Relaxed surfaces of Ba6GeO2 (C2/m)

Miller indices refer to the conventional cell with roughly a = 15.2 Å, b = 5.7 Å, c = 10.9 Å, beta = 128.9°. A slab's termination, or an adsorbate's site, needn't be the most stable one. Unless it was free, the lattice is the bulk crystal's, which may come from another functional.

A (001) slab (6 Ba, 1 Ge and 2 O atoms), relaxed in RPBE:
9
Lattice="5.561 0 0 -2.7805 7.5054 0 0 0 21.1842" pbc="T T F"
Ba 0 4.471 7.596
Ba 2.781 7.467 8.726
O 0 2.552 9.129
Ba 2.781 2.433 9.522
Ge 0 6.645 10.592
Ba 0 3.351 11.663
O 2.781 3.232 12.055
Ba 2.781 5.822 12.459
Ba 2.781 1.313 13.588

A (001) slab with H added as an adsorbate (6 Ba, 1 Ge, 1 H and 2 O atoms), relaxed in RPBE with the first 5 atoms held:
10
Lattice="5.561 0 0 -2.7805 7.5054 0 0 0 21.1842" pbc="T T F"
Ba 0 4.471 6.346
Ba 2.781 7.467 7.476
O 0 2.552 7.879
Ba 2.781 2.433 8.272
Ge 0 6.645 9.342
Ba 0.002 3.263 10.459
O 2.781 3.185 10.779
Ba 2.78 5.811 11.24
H 0 1.033 12.209
Ba 2.78 1.203 12.289

A (001) slab with H added as an adsorbate (6 Ba, 1 Ge, 1 H and 2 O atoms), relaxed in RPBE with the first 5 atoms held:
10
Lattice="5.561 0 0 -2.7805 7.5054 0 0 0 21.1842" pbc="T T F"
Ba 0 4.471 6.346
Ba 2.781 7.467 7.476
O 0 2.552 7.879
Ba 2.781 2.433 8.272
Ge 0 6.645 9.342
Ba -0.018 3.433 10.471
O 2.966 3.291 10.651
Ba 2.633 5.857 11.331
Ba 2.605 1.8 12.565
H 1.259 4.078 12.779

A (001) slab with OH added as an adsorbate (6 Ba, 1 Ge, 1 H and 3 O atoms), relaxed in RPBE with the first 5 atoms held:
11
Lattice="5.561 0 0 -2.7805 7.5054 0 0 0 21.1842" pbc="T T F"
Ba 0 4.471 6.346
Ba 2.781 7.467 7.476
O 0 2.552 7.879
Ba 2.781 2.433 8.272
Ge 0 6.645 9.342
Ba 0 3.255 10.49
O 2.781 3.193 10.771
Ba 2.78 5.803 11.331
Ba 2.78 1.173 12.261
O 0 1.037 12.453
H 0 1.256 13.405

A (001) slab (12 Ba, 2 Ge and 4 O atoms, net moment 0.9 μB), relaxed in r2SCAN+rVV10:
18
Lattice="5.561 0 0 -2.7805 7.5054 0 0 0 29.2961" pbc="T T F"
Ba 0 4.547 7.932
Ba 0 0.195 8.892
O 0 2.671 9.484
Ba 2.781 2.542 9.786
Ge 0 6.648 10.578
Ba 0 3.431 12.038
O 2.781 3.255 12.251
Ba 2.781 5.879 12.375
Ba 2.781 1 13.427
Ba 2.781 3.923 15.869
Ba 0 6.549 16.921
O 2.781 1.668 17.045
Ba 0 1.491 17.258
Ge 2.781 5.78 18.718
Ba 2.781 2.381 19.51
O 0 2.252 19.812
Ba 0 4.727 20.405
Ba 0 0.376 21.365

A (111) slab (18 Ba, 3 Ge and 6 O atoms, net moment 0.5 μB), relaxed in r2SCAN+rVV10 with the first 9 atoms held:
27
Lattice="8.0039 0 0 -3.705 11.1022 0 0 0 26.7604" pbc="T T F"
Ba 2.962 3.619 11.735
Ba -0.143 5.943 12.061
Ba -0.094 0.707 12.878
O 2.301 1.605 13.257
Ge 6.072 3.533 13.38
O 1.839 5.462 13.503
Ba 4.234 6.36 13.882
Ba 4.283 1.124 14.699
Ba 1.178 3.448 15.025
Ba 2.087 10.589 7.349
Ba 2.27 2.23 8
Ba -1.408 8.657 8.271
O 0.703 9.52 9.133
Ge 0.234 0.082 9.555
O 3.814 2.099 9.838
Ba 6.178 2.827 9.824
Ba 2.677 8.549 10.379
Ba -0.369 11.03 11.09
Ba 0.804 7.139 15.671
Ba -2.242 9.621 16.381
Ba 5.966 4.24 16.937
O 0.327 4.967 16.923
Ge 3.906 6.985 17.205
O -0.268 8.649 17.627
Ba 1.843 9.512 18.49
Ba 1.871 4.837 18.76
Ba -1.652 7.58 19.411

A (11-1) slab (18 Ba, 3 Ge and 6 O atoms, net moment 0.1 μB), relaxed in r2SCAN+rVV10 with the first 13 atoms held:
27
Lattice="8.0039 0 0 0.1587 8.6667 0 0 0 31.0955" pbc="T T F"
O 1.998 7.707 12.399
Ba 6.136 4.298 12.813
Ba 4.393 7.789 13.37
O 0.528 4.38 13.784
Ba 2.51 2.88 14.029
Ba 1.189 6.665 14.857
Ge 4.299 5.169 15.548
Ba 7.409 3.674 16.238
Ba 6.088 7.458 17.066
O 8.07 5.958 17.311
Ba 4.205 2.549 17.725
Ba 2.461 6.041 18.283
O 6.6 2.632 18.697
Ba 0.197 7.091 7.967
Ba 4.234 4.946 8.649
O 2.327 6.494 9.073
Ba 3.494 8.596 9.885
Ge 6.214 6.745 10.622
Ba 1.431 5.447 11.3
Ba 7.893 0.487 11.891
Ba 0.547 1.185 19.205
Ba 7.167 4.891 19.795
Ge 2.383 3.593 20.474
Ba 5.103 1.742 21.21
O 6.271 3.844 22.022
Ba 4.364 5.392 22.447
Ba 0.397 3.247 23.128

A (110) slab (18 Ba, 3 Ge and 6 O atoms, net moment 0.5 μB), relaxed in r2SCAN+rVV10 with the first 9 atoms held:
27
Lattice="8.0039 0 0 -1.7732 8.4849 0 0 0 29.2867" pbc="T T F"
Ba 6.136 7.609 12.918
Ba 2.962 2.238 13.214
O 0.528 8.239 13.662
Ge 6.072 1.419 14.643
Ba -0.143 4.164 14.556
Ba 2.51 7.158 14.731
O 1.839 3.083 15.625
Ba 1.178 0.599 16.072
Ba 4.234 3.713 16.369
Ba 0.332 6.881 7.51
Ba 5.225 1.012 8.142
O 2.425 7.273 8.668
Ba 4.399 5.859 9.279
Ba 1.842 2.63 9.376
Ge -1.739 8.475 9.732
O 3.908 1.675 10.469
Ba 1.455 7.697 11.048
Ba 6.175 2.429 11.402
Ba 5.969 0.408 17.884
Ba 0.912 3.625 18.238
O 0.232 1.162 18.818
Ge 4.106 2.847 19.555
Ba 2.299 0.208 19.911
Ba 5.972 5.463 20.007
O -0.058 4.049 20.618
Ba 6.919 1.826 21.145
Ba 2.035 4.442 21.776

A (11-2) slab (18 Ba, 3 Ge and 6 O atoms, net moment 2 μB), relaxed in r2SCAN+rVV10 with the first 13 atoms held:
27
Lattice="8.0039 0 0 2.0905 11.5159 0 0 0 28.8854" pbc="T T F"
Ba 4.6 10.577 12.093
O 0.528 0.523 12.511
O 1.998 4.122 12.677
Ba 8.02 5.584 13.095
Ba 4.393 3.783 13.591
Ge 4.299 0.484 14.443
Ba 9.5 10.352 14.429
Ba 1.189 2.131 14.456
Ba 6.295 8.701 15.294
Ba 2.668 6.9 15.79
O 8.691 8.361 16.208
O 8.07 0.445 16.374
Ba 6.088 1.906 16.792
Ba 4.222 3.623 8.171
Ba 8.147 5.894 8.756
O 2.28 4.729 9.273
Ba 1.437 2.706 10.719
Ge 6.223 4.058 10.727
Ba 3.519 6.15 10.973
Ba 6.224 0.8 11.509
Ba 2.374 0.167 17.376
Ba 7.169 6.333 17.913
Ge 4.465 8.425 18.159
Ba 9.251 9.778 18.167
O 8.408 7.754 19.612
Ba 2.541 6.59 20.129
Ba 6.466 8.861 20.714

A (40-1) slab (24 Ba, 4 Ge and 8 O atoms, net moment 1.4 μB), relaxed in r2SCAN+rVV10 with the first 14 atoms held:
36
Lattice="5.561 0 0 -2.7805 17.3237 0 0 0 29.3253" pbc="T T F"
O 0 17.229 12.701
Ba 2.781 2.508 12.876
Ge 0 9.915 12.894
Ba -2.781 17.321 12.912
O 0 2.601 13.086
Ba 0 6.765 13.802
Ba 2.781 11.243 14.35
Ba 0 15.996 14.975
Ba 0 3.15 15.523
O 0 7.314 16.239
Ge 0 0 16.431
Ba 2.781 7.407 16.449
Ba 0 9.917 16.414
O 2.781 10.01 16.624
Ba 0 1.419 7.822
Ba 2.781 5.211 7.978
Ba 0 10.47 9.295
Ba 2.781 13.07 9.313
Ge 2.781 2.391 9.491
O 2.781 10.647 9.519
O 0 12.85 9.833
Ba 0 16.532 10.284
Ba 0 3.873 10.836
Ba 2.781 8.838 11.197
Ba 0 13.139 12.234
Ba 2.781 14.099 17.091
Ba 2.781 1.077 18.128
Ba 0 6.041 18.489
Ba 2.781 10.706 19.041
O 2.781 14.389 19.492
Ge 2.781 7.523 19.834
O 0 16.591 19.806
Ba 0 14.169 20.013
Ba 2.781 16.768 20.031
Ba 2.781 4.703 21.347
Ba 0 8.495 21.503

A (20-1) slab (12 Ba, 2 Ge and 4 O atoms), relaxed in r2SCAN+rVV10 with the first 8 atoms held:
18
Lattice="5.561 0 0 -2.7805 8.2101 0 0 0 29.7299" pbc="T T F"
Ge 0 0 12.189
Ba 2.781 1.826 12.931
Ba 2.781 5.759 14.366
Ba 0 1.519 15.364
O 2.781 1.693 15.514
O 2.781 7.304 16.328
Ba 0 7.478 16.478
Ba 2.781 3.238 17.476
Ba 2.781 0.235 7.525
O 0 0.304 8.033
Ba 2.781 6.238 8.9
O 0 6.594 8.995
Ba 0 2.118 9.62
Ba 0 6.395 11.43
Ba 2.781 7.084 18.9
Ge 2.781 0.767 19.505
Ba 0 2.508 20.627
Ba 0 7.136 22.093

A (20-1) slab (12 Ba, 2 Ge and 4 O atoms, net moment 0.1 μB), relaxed in r2SCAN+rVV10 with the first 8 atoms held:
18
Lattice="5.561 0 0 -2.7805 8.2101 0 0 0 29.7299" pbc="T T F"
Ge 0 0 12.189
Ba 2.781 1.826 12.931
Ba 2.781 5.759 14.366
Ba 0 1.519 15.364
O 2.781 1.693 15.514
O 2.781 7.304 16.328
Ba 0 7.478 16.478
Ba 2.781 3.238 17.476
Ba 2.781 0.141 7.485
O 0 0.228 8.015
Ba 2.781 6.169 8.888
O 0 6.524 8.997
Ba 0 2.066 9.583
Ba 0 6.368 11.425
Ba 2.781 7.126 18.919
Ge 2.781 0.761 19.484
Ba 0 2.532 20.668
Ba 0 7.196 22.138

A (011) slab (30 Ba, 5 Ge and 10 O atoms, net moment 3.8 μB), relaxed in r2SCAN+rVV10 with the first 17 atoms held:
45
Lattice="11.9055 0 0 3.5277 12.4555 0 0 0 27.9935" pbc="T T F"
O 6.98 0.886 12.45
Ba 2.777 6.902 12.361
Ba 7.345 9.315 12.496
Ba 12.21 11.408 12.677
Ba 1.848 1.16 13.018
Ba 6.713 3.254 13.199
O 7.079 11.682 13.245
Ba 11.282 5.666 13.334
Ge 10.238 8.961 13.997
O 13.398 6.24 14.748
Ba 9.194 12.257 14.66
Ba 10.235 2.213 14.794
Ba 3.195 4.307 14.975
Ba 8.266 6.515 15.316
O 9.969 4.581 15.544
Ba 13.131 8.608 15.497
Ba 5.794 11.02 15.632
Ba 9.735 11.049 7.829
Ba 4.466 2.642 8.276
Ba 13.692 7.381 8.742
O 6.019 0.811 8.812
Ge 12.402 10.452 9.54
Ba 8.236 1.395 9.859
Ba 5.696 6.313 9.942
Ba 3.784 10.393 10.044
O 3.78 7.891 10.09
Ba 12.686 3.899 10.22
Ba 10.582 8.035 10.752
O 12.536 6.31 10.862
Ba 4.879 0.26 11.127
Ge 3.863 3.673 11.476
Ge 1.18 1.794 16.518
Ba 12.07 5.207 16.867
O 7.94 11.612 17.132
Ba 9.894 9.887 17.241
Ba 4.263 1.568 17.774
Ba 4.787 7.529 17.949
O 4.791 10.031 17.904
Ba 8.713 4.072 18.135
Ba 14.78 11.61 18.051
Ge 8.075 7.47 18.453
O 10.93 4.656 19.181
Ba 6.785 10.542 19.251
Ba 12.483 2.825 19.717
Ba 10.741 6.874 20.165

A (11-2) slab (36 Ba, 6 Ge and 12 O atoms, net moment 3.1 μB), relaxed in r2SCAN+rVV10 with the first 24 atoms held:
54
Lattice="8.0039 0 0 -3.8229 23.0319 0 0 0 26.9184" pbc="T T F"
Ba 3.269 6.191 11.597
Ge 0.159 7.839 11.611
Ba 5.052 9.486 11.624
Ba -2.645 17.707 11.597
Ge 2.249 19.354 11.611
Ba -0.861 21.002 11.624
Ba 0.064 4.54 12.462
Ba 2.155 16.056 12.462
Ba 4.442 2.739 12.958
Ba -1.472 14.255 12.958
O 2.46 4.2 13.376
O 4.55 15.716 13.376
O 3.929 7.8 13.542
O -1.984 19.316 13.542
Ba 1.948 9.261 13.96
Ba 4.038 20.777 13.96
Ba 6.325 7.46 14.456
Ba 0.412 18.976 14.456
Ba 1.337 2.514 15.294
Ge 6.231 4.161 15.308
Ba 3.12 5.808 15.321
Ba 3.428 14.03 15.294
Ge 0.317 15.677 15.308
Ba -2.793 17.324 15.321
Ba 0.396 22.314 7.191
Ba 7.663 1.94 7.535
O 5.64 0.854 8.406
Ba 2.542 8.387 8.504
Ba -3.316 20.038 8.56
Ba 3.8 2.55 8.832
Ba 6.412 6.699 9.044
Ba 0.507 18.069 9.109
Ge 1.681 0.029 9.201
Ba 4.693 12.983 9.448
O 4.354 7.744 9.859
O -1.491 19.176 9.899
Ba 2.819 22.945 10.628
Ba 0.35 11.31 10.779
O -1.926 12.004 10.998
O 2.402 11.512 15.921
Ba 0.126 12.206 16.14
Ba 5.66 0.57 16.29
O 1.967 4.339 17.02
O 4.126 15.772 17.059
Ba 3.787 10.532 17.47
Ge 2.617 0.455 17.718
Ba -0.031 5.446 17.81
Ba 2.067 16.817 17.874
Ba -3.324 20.965 18.087
Ba 3.792 3.478 18.358
Ba -2.066 15.129 18.414
O 2.84 22.661 18.513
Ba 0.817 21.576 19.384
Ba 0.08 1.201 19.727

A (021) slab (30 Ba, 5 Ge and 10 O atoms, net moment 3 μB), relaxed in r2SCAN+rVV10 with the first 13 atoms held:
45
Lattice="8.6682 0 0 1.4908 14.9367 0 0 0 28.0469" pbc="T T F"
Ba 9.359 8.408 11.952
Ba 2.028 12.966 12.251
Ba 4.417 9.884 13.164
Ba 5.754 14.442 13.463
Ba 5.299 4.546 13.644
O 5.88 11.862 13.593
Ge 6.738 7.735 14.023
Ba 8.176 10.925 14.403
O 7.596 3.609 14.454
Ba 7.722 1.029 14.584
Ba 9.059 5.586 14.883
Ba 2.779 2.505 15.796
Ba 4.116 7.063 16.095
Ba 6.108 9.823 7.679
Ba 7.075 14.073 8.107
Ba 6.74 4.501 8.405
O 7.479 11.67 8.482
Ba 1.771 5.461 8.61
Ba 0.649 1.111 8.833
Ge 8.064 7.675 9.032
Ba 1.119 10.689 8.995
O 8.945 3.537 9.11
Ba 4.447 2.414 10.729
Ba 5.55 6.886 10.923
O 6.046 4.34 11.003
Ba 6.928 11.831 11.05
Ge 6.887 0.168 11.142
Ba 8.37 3.484 11.673
O 9.261 10.968 11.656
O 4.215 4.503 16.391
Ba 5.106 11.987 16.374
Ge 5.098 0.366 16.905
Ba 6.548 3.639 16.997
O 7.43 11.131 17.044
Ba 7.926 8.585 17.124
Ba 9.028 13.057 17.318
O 4.53 11.934 18.937
Ge 5.412 7.796 19.015
Ba 3.689 4.782 19.052
Ba 4.158 14.36 19.214
Ba 3.037 10.01 19.437
O 5.996 3.801 19.565
Ba 6.736 10.97 19.642
Ba 6.401 1.397 19.94
Ba 7.368 5.648 20.368

A (310) slab (24 Ba, 4 Ge and 8 O atoms, net moment 0.5 μB), relaxed in r2SCAN+rVV10 with the first 12 atoms held:
36
Lattice="10.5269 0 0 -4.7374 10.172 0 0 0 28.2329" pbc="T T F"
Ba -1.18 6.458 11.712
O 6.953 5.863 12.564
O -1.164 8.869 13.116
Ba -3.557 8.274 13.968
Ba 9.765 1.24 14.331
Ba 3.272 4.676 14.265
Ge 0 4.56 14.431
Ba 0.761 7.881 14.532
Ba 7.255 4.444 14.598
Ba 3.557 0.846 14.895
O 1.164 0.251 15.747
O 3.573 3.257 16.298
Ba 3.782 6.526 7.03
Ba 5.456 2.375 7.753
Ba -0.769 5.703 8.007
Ge 6.514 5.532 8.309
Ba -3.419 8.776 8.278
Ba 9.574 1.886 8.393
O 7.228 1.602 9.217
O -0.791 4.135 9.889
Ba 2.642 9.655 10.482
Ba 7.381 3.535 10.894
Ba 5.104 6.587 11.069
Ge 0.136 0.039 11.16
Ba 3.431 0.206 11.182
Ba 1.146 3.391 11.225
Ba 1.269 2.945 17.372
Ba -0.916 5.814 17.384
Ba 3.186 9.578 17.44
Ge -0.145 9.21 17.518
Ba -3.369 9.148 17.813
Ba 5.261 2.266 17.901
Ba 3.791 5.72 18
O 1.262 5.321 18.441
O 3.261 7.84 19.008
Ba 1.199 7.327 19.996

A (001) slab with N added as an adsorbate (6 Ba, 1 Ge, 1 N and 2 O atoms), relaxed in RPBE with the first 5 atoms held:
10
Lattice="5.561 0 0 -2.7805 7.5054 0 0 0 21.1842" pbc="T T F"
Ba 0 4.471 6.346
Ba 2.781 7.467 7.476
O 0 2.552 7.879
Ba 2.781 2.433 8.272
Ge 0 6.645 9.342
Ba 0 3.496 10.534
O 2.783 3.166 10.696
Ba 2.783 5.763 11.138
N 0.003 6.095 11.248
Ba 2.782 0.952 12.178

A (001) slab with N added as an adsorbate (6 Ba, 1 Ge, 1 N and 2 O atoms), relaxed in RPBE with the first 5 atoms held:
10
Lattice="5.561 0 0 -2.7805 7.5054 0 0 0 21.1842" pbc="T T F"
Ba 0 4.471 6.346
Ba 2.781 7.467 7.476
O 0 2.552 7.879
Ba 2.781 2.433 8.272
Ge 0 6.645 9.342
O 2.782 3.116 10.631
Ba 0.001 3.189 10.646
Ba 2.781 6.241 11.224
N 0.018 1.052 12.037
Ba 2.778 1.312 12.37

A (001) slab (6 Ba, 1 Ge and 2 O atoms), relaxed in RPBE with the first 5 atoms held:
9
Lattice="5.561 0 0 -2.7805 7.5054 0 0 0 21.1842" pbc="T T F"
Ba 0 4.471 6.346
Ba 2.781 7.467 7.476
O 0 2.552 7.879
Ba 2.781 2.433 8.272
Ge 0 6.645 9.342
Ba 0 3.357 10.407
O 2.782 3.229 10.805
Ba 2.781 5.833 11.203
Ba 2.781 1.326 12.351
